Relaxed structures from a DFT study of interstitial Mn inside the layer in free-standing monolayer 2H-WS2

They can include metastable forms and reference structures, such as a clean host or a free molecule. Learned potentials proposed many of the starting structures, and made any amorphous part.

A slab (MnS72W36, charge -1, net moment 2 μB), relaxed in r2SCAN+rVV10:
109
Lattice="19.0199 0 0 -9.5099 16.4717 0 0 0 19" pbc="T T F"
S -7.445 15.282 7.476
S 6.384 1.839 8.036
S 3.162 1.907 7.993
S 4.771 4.595 8.03
S 3.162 7.344 8.037
S 6.352 7.315 8.036
S 7.916 10.044 8.029
S 11.11 10.024 8.034
S 4.732 10.063 8.037
S -6.25 12.697 7.961
S -3.122 12.785 8.032
S 9.44 12.78 7.993
S -4.61 15.538 7.962
S 9.553 1.831 8.111
S -1.606 4.625 8.147
S 1.562 4.634 8.075
S 7.958 4.57 8.068
S 11.133 4.554 8.134
S -3.175 7.318 8.123
S -0.015 7.343 8.091
S 9.531 7.295 8.067
S 12.701 7.283 8.109
S -4.729 10.029 8.064
S -1.582 10.061 8.075
S 1.569 10.076 8.06
S 0.006 12.812 8.076
S 3.143 12.815 8.092
S 6.278 12.803 8.075
S -1.54 15.554 8.066
S 1.585 15.563 8.124
S 4.7 15.551 8.148
S 12.727 1.831 8.194
S -0.031 1.904 8.25
S 14.288 4.535 8.193
S 15.894 1.805 8.312
S 7.843 15.548 8.251
Mn -9.027 16.187 8.62
W -7.877 13.688 9.397
W -6.283 16.451 9.398
W -4.73 13.713 9.543
W 6.368 -0.001 9.595
W 4.773 2.748 9.571
W 7.936 2.746 9.634
W 3.186 5.526 9.601
W 6.352 5.492 9.605
W 4.759 8.234 9.595
W 7.93 8.226 9.604
W 11.101 8.226 9.633
W 1.589 8.258 9.625
W -6.325 10.958 9.593
W -3.166 10.983 9.627
W -0.006 10.985 9.638
W 3.153 10.967 9.626
W 6.318 10.951 9.601
W 9.518 10.965 9.571
W -1.584 13.723 9.628
W 11.103 2.739 9.712
W 1.636 2.849 9.666
W -3.169 5.536 9.73
W 9.519 5.486 9.652
W 12.69 5.487 9.711
W -0.001 5.554 9.686
W -4.757 8.246 9.667
W -1.587 8.263 9.664
W 7.862 13.631 9.666
W 1.561 13.715 9.665
W 4.7 13.697 9.687
W 3.13 16.449 9.732
W -0.01 16.469 9.669
W 14.285 2.734 9.792
W -1.55 2.954 9.843
W 6.176 16.338 9.843
W 18.276 0.431 10.35
S -8.092 15.653 10.803
S 3.199 1.762 11.088
S 9.585 12.82 11.088
S -6.37 12.856 11.075
S -4.809 15.561 11.076
S 6.325 1.829 11.162
S 9.482 1.828 11.235
S 4.765 4.566 11.151
S 7.913 4.579 11.192
S 1.655 4.673 11.212
S 3.192 7.34 11.17
S 6.343 7.32 11.163
S 9.502 7.331 11.192
S 12.668 7.347 11.234
S 0.024 7.387 11.224
S 4.75 10.038 11.171
S -4.764 10.1 11.199
S -1.591 10.096 11.211
S 1.582 10.068 11.197
S 7.939 10.063 11.15
S 11.09 10.081 11.161
S 6.291 12.703 11.212
S -3.198 12.828 11.168
S -0.029 12.802 11.212
S 3.125 12.758 11.225
S -1.619 15.548 11.2
S 12.657 1.818 11.309
S 11.078 4.586 11.254
S 14.265 4.603 11.308
S -3.177 7.39 11.253
S 1.521 15.528 11.255
S 15.902 1.801 11.351
S -1.578 4.768 11.353
S 4.592 15.456 11.354
S 0.121 2.222 11.524
S 7.647 15.259 11.524

A slab (MnS72W36, charge -1, net moment 2 μB), relaxed in r2SCAN+rVV10:
109
Lattice="19.0199 0 0 -9.5099 16.4717 0 0 0 19" pbc="T T F"
S -7.727 15.44 7.583
S 6.371 1.831 7.838
S 3.161 1.887 7.838
S 4.781 4.577 7.807
S 7.973 4.556 7.84
S -0.023 7.337 7.838
S 3.164 7.338 7.779
S 6.366 7.302 7.793
S 9.548 7.283 7.84
S 7.934 10.037 7.805
S 11.107 10.033 7.837
S -4.765 10.053 7.849
S -1.613 10.073 7.831
S 1.553 10.08 7.797
S 4.732 10.056 7.779
S -6.347 12.782 7.82
S -3.187 12.818 7.831
S -0.024 12.826 7.831
S 3.14 12.817 7.837
S 9.453 12.786 7.837
S -4.736 15.573 7.821
S -1.582 15.566 7.85
S 9.566 1.828 7.887
S 11.156 4.537 7.91
S -1.584 4.58 7.938
S 1.577 4.617 7.858
S -3.182 7.303 7.889
S 12.707 7.268 7.887
S 6.295 12.79 7.857
S 4.746 15.547 7.937
S 1.59 15.57 7.889
S 12.779 1.826 7.984
S 0.009 1.905 8.018
S 14.316 4.487 7.985
S 7.854 15.502 8.011
S 15.985 1.749 8.16
Mn -9.302 16.338 8.869
W 3.154 0.031 9.331
W 4.76 8.229 9.339
W 11.058 13.722 9.329
W 6.337 0.004 9.403
W 7.948 2.74 9.416
W 4.78 2.757 9.385
W 3.201 5.539 9.362
W 6.364 5.487 9.371
W 9.536 5.472 9.424
W -4.759 8.245 9.437
W 7.937 8.212 9.371
W 11.108 8.213 9.415
W -1.591 8.266 9.415
W 1.585 8.261 9.364
W 6.31 10.924 9.361
W 9.509 10.949 9.383
W -3.188 10.993 9.401
W -0.022 10.99 9.382
W 3.144 10.962 9.363
W 12.671 10.976 9.402
W -4.779 13.737 9.381
W -1.608 13.73 9.401
W 1.553 13.71 9.414
W -0.013 16.465 9.438
W 11.129 2.725 9.49
W 1.66 2.853 9.477
W -3.156 5.518 9.503
W 12.711 5.465 9.49
W 0.009 5.562 9.454
W 7.864 13.604 9.475
W 4.693 13.677 9.452
W 3.149 16.44 9.502
W 14.341 2.697 9.597
W -1.48 2.93 9.682
W 6.228 16.282 9.679
W 18.243 0.443 10.747
S -8.121 15.667 10.842
S 4.778 4.597 10.932
S 6.34 7.318 10.92
S 3.191 7.358 10.916
S 4.73 10.023 10.916
S 7.915 10.03 10.931
S 1.572 10.07 10.933
S -6.387 12.846 10.928
S -4.812 15.574 10.929
S 3.22 1.83 10.954
S 6.344 1.836 10.963
S 9.5 1.817 11.009
S 7.926 4.577 10.965
S 11.096 4.571 11.029
S 1.679 4.727 10.984
S 9.506 7.314 10.964
S 12.683 7.331 11.009
S -3.169 7.389 11.013
S 0.027 7.406 10.974
S -4.768 10.095 10.978
S -1.596 10.098 10.964
S 11.089 10.055 10.962
S 6.252 12.648 10.982
S 3.106 12.739 10.973
S -3.205 12.828 10.957
S -0.037 12.799 10.964
S 9.531 12.765 10.952
S -1.619 15.548 10.979
S 1.523 15.516 11.012
S 12.683 1.795 11.091
S 14.293 4.584 11.091
S -1.561 4.794 11.127
S 4.574 15.421 11.125
S 15.992 1.743 11.211
S 0.18 2.408 11.417
S 7.507 15.105 11.416

A slab (MnS72W36, charge -1), relaxed in HSE06:
109
Lattice="18.9535 0 0 -9.4768 16.4142 0 0 0 19" pbc="T T F"
S -7.655 15.363 7.551
S 6.338 1.829 7.825
S 3.122 1.875 7.846
S 4.747 4.553 7.817
S 7.928 4.551 7.835
S -0.013 7.294 7.848
S 3.154 7.298 7.797
S 6.336 7.285 7.802
S 9.5 7.273 7.835
S -4.732 10.009 7.827
S -1.584 10.026 7.821
S 1.569 10.037 7.804
S 4.734 10.034 7.797
S 7.907 10.027 7.817
S 11.062 10.011 7.824
S -6.284 12.714 7.788
S -3.142 12.757 7.802
S 0.002 12.773 7.82
S 3.153 12.778 7.848
S 9.414 12.773 7.846
S -4.676 15.5 7.788
S -1.557 15.508 7.827
S 9.519 1.829 7.873
S 11.098 4.535 7.899
S -1.586 4.56 7.947
S 1.551 4.553 7.896
S -3.165 7.278 7.881
S 12.653 7.256 7.873
S 6.309 12.795 7.895
S 1.591 15.516 7.88
S 4.734 15.508 7.947
S 12.706 1.827 7.977
S 14.247 4.496 7.977
S -0.037 1.81 8.13
S 7.891 15.542 8.13
S 15.875 1.778 8.17
Mn -9.11 16.203 8.986
W 4.744 8.204 9.349
W -7.867 13.668 9.301
W -4.723 13.669 9.346
W -6.293 16.393 9.301
W 6.335 -0.001 9.376
W 4.753 2.731 9.381
W 7.907 2.734 9.4
W 3.179 5.499 9.376
W 6.33 5.469 9.371
W 9.488 5.465 9.412
W -4.74 8.22 9.417
W -1.579 8.233 9.407
W 1.585 8.225 9.37
W 7.906 8.198 9.371
W 11.062 8.199 9.4
W -6.308 10.928 9.376
W -3.158 10.947 9.377
W -0.006 10.947 9.373
W 3.146 10.929 9.369
W 6.305 10.912 9.376
W 9.488 10.933 9.381
W -1.582 13.676 9.377
W 1.558 13.665 9.407
W -0.012 16.41 9.417
W 11.067 2.728 9.474
W 1.613 2.79 9.513
W -3.156 5.513 9.499
W -0.003 5.533 9.468
W 12.648 5.466 9.474
W 7.867 13.623 9.513
W 4.683 13.651 9.467
W 3.125 16.391 9.499
W 14.238 2.723 9.595
W -1.533 2.943 9.701
W 6.162 16.27 9.7
W 18.143 0.468 10.567
S -7.999 15.561 10.756
S 3.206 1.779 10.945
S 6.321 1.817 10.943
S 4.756 4.564 10.929
S 3.18 7.323 10.92
S 6.318 7.295 10.918
S 1.574 10.034 10.929
S 4.725 9.999 10.92
S 7.903 10.014 10.929
S 11.063 10.031 10.943
S -1.58 10.061 10.946
S 9.539 12.748 10.944
S -6.316 12.779 10.899
S -3.168 12.772 10.928
S -0.026 12.752 10.946
S -4.749 15.494 10.899
S 9.451 1.814 10.987
S 7.89 4.562 10.951
S 11.04 4.569 11.009
S 1.657 4.678 10.991
S 9.471 7.3 10.951
S 12.631 7.323 10.987
S -3.163 7.376 10.998
S 0.026 7.379 10.974
S -4.736 10.058 10.951
S 6.254 12.641 10.99
S 3.1 12.702 10.974
S -1.601 15.487 10.951
S 1.507 15.466 10.998
S 12.596 1.804 11.081
S 14.212 4.603 11.081
S -1.578 4.801 11.142
S 4.53 15.38 11.141
S 15.832 1.802 11.193
S 0.113 2.368 11.449
S 7.482 15.132 11.449

A slab (MnS72W36, charge -1, net moment 2 μB), relaxed in HSE06:
109
Lattice="18.9535 0 0 -9.4768 16.4142 0 0 0 19" pbc="T T F"
Mn 18.948 0.003 7.316
S -0.001 1.955 8.387
S -7.788 15.439 8.393
S 7.783 15.438 8.387
S 3.183 1.84 8.513
S 15.768 1.839 8.513
S 9.475 12.738 8.513
S 6.329 1.825 8.558
S 9.475 1.824 8.566
S 12.622 1.825 8.559
S -1.594 4.574 8.553
S 1.59 4.575 8.551
S 4.744 4.572 8.558
S 7.898 4.562 8.567
S 11.052 4.562 8.567
S 14.207 4.571 8.559
S -3.161 7.303 8.564
S -0.002 7.302 8.563
S 3.157 7.304 8.564
S 6.315 7.297 8.566
S 9.475 7.293 8.567
S 12.635 7.296 8.567
S -4.734 10.028 8.564
S -1.579 10.033 8.568
S 1.576 10.033 8.568
S 4.73 10.028 8.564
S 7.889 10.02 8.558
S 11.061 10.02 8.558
S -6.313 12.75 8.551
S 6.31 12.75 8.551
S -3.155 12.765 8.562
S -0.002 12.766 8.568
S 3.152 12.765 8.563
S -4.721 15.507 8.551
S -1.575 15.5 8.564
S 1.572 15.5 8.564
S 4.718 15.507 8.552
W 18.947 0.004 10.01
W 3.169 0.037 10.09
W 6.322 0 10.117
W 9.475 0 10.125
W 12.628 0 10.118
W 15.782 0.037 10.091
W 1.615 2.73 10.09
W 4.741 2.739 10.104
W 7.899 2.738 10.123
W 11.052 2.738 10.123
W 14.21 2.738 10.104
W 17.336 2.728 10.091
W -3.163 5.478 10.118
W -0.002 5.47 10.107
W 3.159 5.478 10.117
W 6.319 5.475 10.123
W 9.475 5.472 10.126
W 12.631 5.474 10.123
W -4.74 8.208 10.125
W -1.58 8.209 10.125
W 1.577 8.209 10.124
W 4.736 8.208 10.125
W 7.895 8.205 10.123
W 11.055 8.205 10.123
W -6.316 10.939 10.117
W -3.159 10.944 10.124
W -0.002 10.944 10.127
W 3.156 10.944 10.124
W 6.312 10.939 10.117
W 9.475 10.939 10.104
W -4.742 13.681 10.107
W -1.581 13.678 10.124
W 1.577 13.678 10.125
W 4.738 13.68 10.107
W 7.92 13.651 10.09
W 11.03 13.651 10.09
S -0.001 1.797 11.598
S -7.925 15.519 11.595
S 7.92 15.516 11.599
S 3.161 1.827 11.658
S 6.312 1.826 11.673
S 9.475 1.825 11.683
S 12.639 1.826 11.674
S 15.79 1.827 11.66
S -1.58 4.542 11.659
S 1.577 4.542 11.659
S 4.736 4.556 11.673
S 7.895 4.56 11.683
S 11.055 4.56 11.683
S 14.215 4.556 11.674
S -3.159 7.294 11.682
S -0.002 7.287 11.677
S 3.156 7.294 11.682
S 6.316 7.296 11.683
S 9.475 7.297 11.683
S 12.634 7.296 11.683
S -4.741 10.034 11.682
S -1.582 10.032 11.684
S 1.578 10.032 11.684
S 4.738 10.034 11.682
S 7.899 10.035 11.673
S 11.051 10.035 11.673
S -6.336 12.778 11.658
S -3.169 12.773 11.677
S -0.002 12.768 11.684
S 3.166 12.772 11.677
S 6.332 12.777 11.659
S 9.475 12.763 11.658
S -4.757 15.512 11.658
S -1.584 15.503 11.682
S 1.58 15.503 11.682
S 4.753 15.512 11.659

A slab (MnS72W36, charge -1, net moment 2 μB), relaxed in HSE06:
109
Lattice="18.9535 0 0 -9.4768 16.4142 0 0 0 19" pbc="T T F"
S -7.664 15.369 7.589
S 4.773 4.565 7.827
S 3.155 7.321 7.799
S 6.349 7.277 7.815
S 4.714 10.021 7.799
S 7.91 9.999 7.827
S 1.546 10.05 7.823
S 6.359 1.824 7.866
S 9.54 1.823 7.922
S 3.161 1.885 7.859
S 7.954 4.54 7.868
S 11.123 4.521 7.945
S 1.577 4.617 7.877
S 12.668 7.241 7.922
S -3.17 7.281 7.923
S -0.024 7.319 7.864
S 9.522 7.256 7.868
S -4.744 10.019 7.884
S -1.608 10.042 7.864
S 11.077 9.995 7.866
S -6.316 12.732 7.851
S 6.266 12.739 7.877
S 9.425 12.735 7.859
S -3.174 12.775 7.867
S -0.024 12.785 7.864
S 3.126 12.776 7.864
S -4.708 15.518 7.852
S -1.572 15.514 7.885
S 1.585 15.519 7.923
S 12.739 1.824 8.023
S 0.004 1.951 8.031
S 14.267 4.47 8.023
S -1.581 4.573 7.969
S 7.785 15.434 8.027
S 4.724 15.497 7.968
S 15.93 1.746 8.201
Mn -9.264 16.286 8.827
W 3.156 0.036 9.352
W 6.32 0.007 9.431
W 7.926 2.733 9.442
W 4.771 2.752 9.402
W 3.197 5.528 9.376
W 6.347 5.47 9.39
W -1.583 8.241 9.442
W 1.583 8.237 9.383
W 4.746 8.203 9.355
W 7.913 8.183 9.39
W 11.073 8.184 9.441
W 3.134 10.925 9.383
W 6.287 10.881 9.376
W 9.479 10.907 9.402
W 12.631 10.938 9.431
W -3.174 10.957 9.432
W -0.02 10.954 9.409
W -4.76 13.691 9.411
W -1.6 13.685 9.432
W 1.548 13.664 9.442
W 11.024 13.665 9.351
W 11.094 2.719 9.522
W 1.669 2.86 9.488
W 12.669 5.448 9.522
W -3.144 5.505 9.534
W 9.507 5.454 9.45
W 0.014 5.551 9.473
W -4.739 8.218 9.468
W 7.834 13.54 9.487
W 4.675 13.627 9.472
W -0.01 16.409 9.468
W 3.137 16.385 9.534
W 14.293 2.691 9.633
W -1.476 2.928 9.706
W 6.202 16.228 9.705
W 18.161 0.457 10.797
S -8.109 15.625 10.849
S 4.765 4.587 10.944
S 3.185 7.337 10.929
S 6.32 7.294 10.933
S 4.715 9.987 10.929
S 7.887 9.995 10.943
S 3.216 1.831 10.963
S 6.325 1.835 10.983
S 9.467 1.814 11.034
S 7.899 4.565 10.984
S 1.684 4.721 10.994
S 9.473 7.291 10.984
S 12.64 7.309 11.034
S -3.153 7.368 11.039
S 0.033 7.385 10.992
S 1.57 10.036 10.951
S 11.05 10.02 10.982
S -4.749 10.062 11.005
S -1.586 10.065 10.988
S 6.23 12.595 10.993
S 3.097 12.693 10.992
S 9.499 12.716 10.962
S -6.365 12.803 10.953
S -3.192 12.786 10.984
S -0.033 12.755 10.988
S -4.793 15.525 10.953
S -1.611 15.496 11.005
S 1.519 15.461 11.038
S 12.639 1.789 11.12
S 11.057 4.559 11.056
S 14.247 4.574 11.12
S -1.546 4.786 11.148
S 4.558 15.36 11.147
S 15.946 1.736 11.247
S 0.198 2.423 11.411
S 7.476 15.031 11.41

A slab (MnS72W36, charge -2, net moment 1 μB), relaxed in r2SCAN+rVV10:
109
Lattice="19.0199 0 0 -9.5099 16.4717 0 0 0 19" pbc="T T F"
S -7.648 15.396 7.545
S 3.163 7.337 7.847
S 4.737 10.063 7.846
S -6.31 12.757 7.845
S -4.693 15.557 7.844
S 6.372 1.833 7.88
S 9.562 1.829 7.936
S 3.15 1.885 7.881
S 1.567 4.615 7.917
S 4.771 4.578 7.864
S 7.965 4.562 7.893
S -3.174 7.308 7.943
S -0.017 7.337 7.902
S 6.361 7.308 7.854
S 9.542 7.292 7.893
S 12.707 7.276 7.935
S -4.748 10.046 7.893
S 7.93 10.049 7.864
S 11.108 10.037 7.879
S -1.596 10.068 7.886
S 1.564 10.078 7.862
S -3.158 12.805 7.869
S -0.008 12.82 7.885
S 3.148 12.818 7.902
S 6.297 12.807 7.916
S 9.453 12.8 7.88
S -1.564 15.561 7.893
S 1.594 15.566 7.943
S 12.762 1.824 8.034
S 11.149 4.544 7.961
S 14.311 4.507 8.035
S -1.585 4.597 7.984
S 4.738 15.546 7.983
S -0.007 1.866 8.122
S 7.895 15.545 8.123
S 15.952 1.771 8.202
Mn -9.162 16.275 8.893
W -7.915 13.718 9.34
W -6.329 16.465 9.339
W 6.353 -0.001 9.44
W 4.774 2.747 9.428
W 3.191 5.532 9.426
W 6.358 5.488 9.428
W 4.76 8.232 9.405
W 7.935 8.221 9.427
W 1.589 8.262 9.43
W 6.315 10.941 9.425
W -6.333 10.97 9.44
W -3.174 10.99 9.448
W -0.013 10.988 9.442
W 3.149 10.965 9.43
W 9.518 10.962 9.428
W -4.75 13.724 9.41
W -1.594 13.725 9.448
W 7.943 2.741 9.463
W 11.12 2.729 9.539
W 1.641 2.85 9.531
W 9.53 5.479 9.475
W 12.706 5.477 9.539
W 0.002 5.563 9.518
W -4.754 8.248 9.487
W 11.108 8.222 9.462
W -1.586 8.268 9.474
W 7.863 13.623 9.53
W 1.557 13.711 9.474
W 4.694 13.688 9.517
W -0.009 16.465 9.487
W 14.318 2.715 9.646
W -3.151 5.53 9.56
W 3.146 16.435 9.559
W -1.513 2.965 9.728
W 6.188 16.3 9.727
W 18.252 0.445 10.542
S -8.058 15.633 10.848
S 3.209 1.8 10.982
S 6.34 1.83 11.005
S 4.773 4.583 10.984
S 7.922 4.577 11.015
S 1.665 4.709 11.047
S 6.342 7.319 10.979
S 9.507 7.322 11.015
S 0.027 7.407 11.038
S 3.192 7.353 10.981
S 4.738 10.031 10.981
S 7.927 10.046 10.984
S -4.76 10.096 11.024
S -1.59 10.1 11.021
S 1.577 10.071 10.999
S 11.095 10.066 11.005
S 3.11 12.745 11.037
S 6.265 12.675 11.046
S -6.364 12.841 10.956
S -3.192 12.824 11.002
S -0.031 12.799 11.021
S 9.555 12.79 10.982
S -1.613 15.545 11.025
S -4.793 15.563 10.956
S 9.493 1.82 11.058
S 12.668 1.802 11.142
S 11.091 4.578 11.077
S 14.283 4.6 11.143
S 12.68 7.34 11.057
S -3.17 7.396 11.068
S 1.521 15.518 11.068
S 15.938 1.779 11.223
S -1.566 4.803 11.201
S 4.57 15.426 11.2
S 0.149 2.344 11.455
S 7.557 15.17 11.453

A slab (MnS72W36, charge -2, net moment 3 μB), relaxed in r2SCAN+rVV10:
109
Lattice="19.0199 0 0 -9.5099 16.4717 0 0 0 19" pbc="T T F"
S -7.535 15.331 7.524
S 6.383 1.834 7.943
S 3.159 1.898 7.908
S 4.768 4.59 7.926
S 3.157 7.342 7.92
S 6.355 7.311 7.925
S 7.918 10.046 7.926
S 11.113 10.026 7.942
S 1.561 10.079 7.947
S 4.729 10.065 7.92
S -6.274 12.718 7.888
S -3.138 12.792 7.943
S 9.445 12.786 7.908
S -4.642 15.545 7.888
S 9.56 1.83 8.015
S 11.143 4.547 8.041
S -1.602 4.617 8.047
S 1.554 4.624 7.976
S 7.963 4.565 7.965
S -3.177 7.312 8.026
S -0.022 7.343 7.983
S 9.537 7.292 7.965
S 12.704 7.276 8.014
S -4.738 10.034 7.97
S -1.592 10.064 7.971
S -0.003 12.817 7.971
S 3.139 12.817 7.983
S 6.281 12.813 7.976
S 4.71 15.549 8.047
S -1.549 15.557 7.97
S 1.588 15.566 8.026
S 12.746 1.829 8.109
S 14.298 4.518 8.109
S -0.041 1.866 8.17
S 7.87 15.572 8.168
S 15.925 1.786 8.27
Mn -9.099 16.23 8.696
W -7.899 13.689 9.344
W -6.294 16.467 9.345
W 6.362 -0.001 9.505
W 4.773 2.749 9.475
W 7.939 2.744 9.535
W 3.181 5.531 9.488
W 6.352 5.489 9.496
W 4.755 8.235 9.477
W 7.931 8.224 9.495
W 11.102 8.223 9.535
W 1.588 8.26 9.51
W 6.31 10.949 9.488
W -6.329 10.962 9.504
W -3.17 10.983 9.529
W -0.013 10.987 9.529
W 3.149 10.965 9.51
W 9.516 10.962 9.475
W -4.741 13.717 9.462
W -1.588 13.724 9.529
W 11.112 2.733 9.618
W 1.632 2.841 9.57
W -3.162 5.532 9.638
W 9.522 5.483 9.551
W 12.698 5.48 9.618
W -0.007 5.561 9.587
W -4.756 8.246 9.569
W -1.587 8.266 9.559
W 7.864 13.636 9.569
W 1.556 13.712 9.559
W 4.689 13.696 9.587
W 3.137 16.443 9.638
W -0.01 16.466 9.569
W 14.299 2.725 9.714
W -1.519 2.98 9.776
W 6.168 16.296 9.775
W 18.244 0.447 10.443
S -8.093 15.653 10.766
S 3.202 1.782 11.009
S 4.763 4.576 11.042
S 6.339 7.321 11.048
S 7.928 10.058 11.042
S -6.372 12.849 10.998
S 9.567 12.807 11.008
S -4.804 15.564 10.998
S 6.328 1.832 11.066
S 9.484 1.826 11.136
S 7.912 4.58 11.087
S 1.658 4.683 11.103
S 3.191 7.344 11.054
S 9.499 7.328 11.087
S 12.67 7.344 11.136
S 0.027 7.398 11.117
S 4.744 10.034 11.054
S -4.765 10.098 11.102
S -1.591 10.097 11.107
S 1.58 10.068 11.081
S 11.086 10.074 11.066
S 3.116 12.747 11.117
S 6.282 12.693 11.102
S -3.197 12.826 11.072
S -0.031 12.8 11.107
S -1.618 15.548 11.102
S 12.662 1.81 11.22
S 11.081 4.583 11.155
S 14.273 4.6 11.22
S -3.174 7.393 11.152
S 1.519 15.522 11.152
S 15.934 1.78 11.279
S -1.571 4.792 11.273
S 4.574 15.435 11.273
S 0.135 2.28 11.476
S 7.602 15.214 11.475

A slab (MnS72W36, charge -2, net moment 1 μB), relaxed in HSE06:
109
Lattice="18.9535 0 0 -9.4768 16.4142 0 0 0 19" pbc="T T F"
S -7.58 15.319 7.55
S 6.357 1.825 7.912
S 3.147 1.886 7.9
S 7.943 4.545 7.925
S 1.563 4.612 7.939
S 4.76 4.567 7.888
S -0.021 7.321 7.931
S 3.152 7.318 7.872
S 6.34 7.282 7.881
S 9.512 7.263 7.925
S -4.731 10.01 7.933
S -1.595 10.037 7.923
S 1.553 10.047 7.893
S 4.715 10.026 7.872
S 7.902 10.008 7.889
S 11.075 9.996 7.912
S -6.283 12.706 7.878
S 9.417 12.745 7.901
S -3.15 12.761 7.909
S -0.013 12.777 7.923
S 3.127 12.772 7.932
S 6.264 12.755 7.939
S -4.668 15.502 7.877
S -1.558 15.507 7.932
S 9.532 1.822 7.974
S 11.114 4.526 7.999
S -1.584 4.594 8.014
S 12.665 7.248 7.974
S -3.166 7.286 7.981
S 1.584 15.513 7.981
S 4.707 15.489 8.014
S 12.72 1.819 8.073
S -0.019 1.904 8.115
S 14.262 4.489 8.073
S 7.821 15.48 8.117
S 15.9 1.763 8.242
Mn -9.137 16.221 8.817
W 3.178 0.006 9.357
W 4.762 2.742 9.447
W 3.183 5.519 9.443
W 4.743 8.204 9.426
W 6.289 10.898 9.444
W 9.483 10.919 9.448
W -4.738 13.678 9.442
W 11.061 13.659 9.358
W 6.332 0.002 9.472
W 7.918 2.733 9.493
W 1.643 2.848 9.54
W 6.338 5.47 9.451
W 9.498 5.459 9.505
W 0.005 5.553 9.538
W -4.738 8.22 9.522
W -1.581 8.243 9.505
W 1.583 8.236 9.455
W 7.908 8.19 9.451
W 11.069 8.191 9.493
W -6.312 10.93 9.472
W 3.136 10.926 9.455
W -3.165 10.953 9.484
W -0.015 10.952 9.474
W 4.671 13.634 9.539
W 7.832 13.567 9.541
W -1.591 13.679 9.484
W 1.548 13.662 9.506
W -0.011 16.408 9.522
W 11.083 2.72 9.573
W -3.141 5.515 9.592
W 12.663 5.456 9.573
W 3.131 16.377 9.592
W 14.27 2.704 9.679
W -1.503 2.963 9.746
W 6.159 16.235 9.746
W 18.192 0.44 10.558
S -8.051 15.591 10.856
S 3.2 1.801 10.991
S 6.316 1.828 11.028
S 4.756 4.571 11
S 7.893 4.563 11.039
S 3.182 7.328 10.999
S 6.319 7.294 10.997
S 9.472 7.297 11.039
S 1.572 10.035 11.022
S 4.721 9.994 10.999
S 7.897 10.01 11
S 11.051 10.03 11.028
S 9.518 12.742 10.993
S -6.352 12.799 10.98
S -3.187 12.783 11.032
S -4.784 15.516 10.979
S 9.459 1.815 11.086
S 11.052 4.562 11.106
S 1.665 4.694 11.057
S 12.635 7.315 11.087
S -3.157 7.372 11.098
S 0.03 7.383 11.06
S -4.746 10.062 11.055
S -1.585 10.066 11.05
S 6.244 12.626 11.058
S 3.098 12.697 11.06
S -0.033 12.754 11.05
S -1.61 15.493 11.055
S 1.514 15.462 11.098
S 12.626 1.794 11.172
S 15.897 1.765 11.241
S 14.236 4.583 11.172
S -1.551 4.791 11.221
S 4.552 15.363 11.221
S 0.16 2.345 11.449
S 7.526 15.104 11.45

A slab (MnS72W36, charge -2, net moment 3 μB), relaxed in HSE06:
109
Lattice="18.9535 0 0 -9.4768 16.4142 0 0 0 19" pbc="T T F"
S -7.564 15.31 7.545
S 6.363 1.824 7.909
S 3.152 1.892 7.887
S 7.948 4.543 7.922
S 1.559 4.61 7.933
S 4.763 4.568 7.88
S -0.023 7.32 7.927
S 3.15 7.319 7.862
S 6.342 7.281 7.873
S 9.516 7.26 7.922
S -4.73 10.007 7.932
S -1.596 10.036 7.921
S 1.551 10.047 7.887
S 4.714 10.027 7.862
S 7.902 10.005 7.88
S 11.078 9.991 7.909
S -6.279 12.699 7.871
S 9.415 12.739 7.887
S -3.148 12.761 7.909
S -0.013 12.778 7.922
S 3.126 12.774 7.926
S 6.264 12.759 7.933
S -4.66 15.502 7.871
S -1.554 15.507 7.932
S 9.538 1.822 7.976
S 11.119 4.524 8.002
S -1.587 4.591 8.014
S 12.668 7.243 7.976
S -3.166 7.283 7.982
S 1.586 15.514 7.982
S 4.708 15.493 8.014
S 12.726 1.821 8.079
S -0.031 1.908 8.094
S 14.263 4.483 8.079
S 7.808 15.486 8.093
S 15.904 1.761 8.254
Mn -9.148 16.223 8.732
W 3.186 0.018 9.344
W 11.055 13.647 9.344
W 4.763 2.743 9.439
W 3.183 5.52 9.432
W 6.34 5.47 9.444
W 1.583 8.236 9.447
W 4.743 8.204 9.416
W 7.909 8.189 9.444
W 3.136 10.926 9.447
W 6.288 10.898 9.432
W 9.483 10.918 9.439
W -4.74 13.679 9.437
W 6.333 0.001 9.47
W 7.921 2.733 9.492
W 1.644 2.842 9.531
W 9.5 5.458 9.505
W 0.003 5.553 9.533
W -4.737 8.218 9.524
W -1.58 8.242 9.504
W 11.07 8.188 9.492
W -6.311 10.929 9.47
W -3.165 10.952 9.483
W -0.015 10.952 9.471
W 4.669 13.635 9.533
W 7.837 13.57 9.53
W -1.59 13.679 9.483
W 1.549 13.661 9.504
W -0.009 16.407 9.524
W 11.086 2.719 9.578
W -3.141 5.512 9.595
W 12.665 5.454 9.578
W 3.133 16.378 9.595
W 14.276 2.701 9.687
W -1.497 2.962 9.75
W 6.163 16.23 9.75
W 18.182 0.445 10.641
S -8.093 15.615 10.796
S 3.203 1.801 10.983
S 6.315 1.83 11.023
S 4.755 4.572 10.99
S 7.892 4.564 11.036
S 1.668 4.692 11.046
S 3.183 7.327 10.989
S 6.318 7.295 10.988
S 9.47 7.298 11.036
S 1.574 10.034 11.015
S 4.723 9.994 10.989
S 7.895 10.01 10.99
S 11.05 10.03 11.023
S -1.584 10.066 11.048
S 6.247 12.623 11.046
S 9.518 12.741 10.982
S -6.357 12.804 10.973
S -3.189 12.784 11.029
S -0.032 12.753 11.048
S -4.79 15.518 10.973
S 9.459 1.815 11.088
S 11.051 4.562 11.109
S 12.635 7.315 11.088
S -3.154 7.372 11.099
S 0.033 7.383 11.056
S -4.746 10.063 11.055
S 3.099 12.694 11.056
S -1.611 15.493 11.055
S 1.515 15.46 11.099
S 12.629 1.793 11.178
S 14.239 4.581 11.178
S -1.548 4.791 11.22
S 4.554 15.359 11.22
S 15.916 1.754 11.257
S 0.165 2.362 11.455
S 7.513 15.09 11.455
